Relaxed crystal structures

PtCuB (Fdd2), relaxed in r2SCAN:
{"group": "Fdd2", "cell": {"a": 8.666, "b": 10.017, "c": 6.696}, "sites": [["Pt", "16b", 0.0129, 0.1433, 0], ["Cu", "16b", 0.081, 0.1128, 0.5907], ["B", "16b", 0.0582, 0.2213, 0.2857]]}

CuGaGe (F-43m), relaxed in r2SCAN:
{"group": "F-43m", "cell": {"a": 5.801}, "sites": [["Ge", "4b", 0.5, 0.5, 0.5], ["Cu", "4c", 0.25, 0.25, 0.25], ["Ga", "4a", 0, 0, 0]]}

CuZnGa (F-43m), relaxed in r2SCAN:
{"group": "F-43m", "cell": {"a": 5.708}, "sites": [["Zn", "4b", 0.5, 0.5, 0.5], ["Cu", "4c", 0.25, 0.25, 0.25], ["Ga", "4a", 0, 0, 0]]}
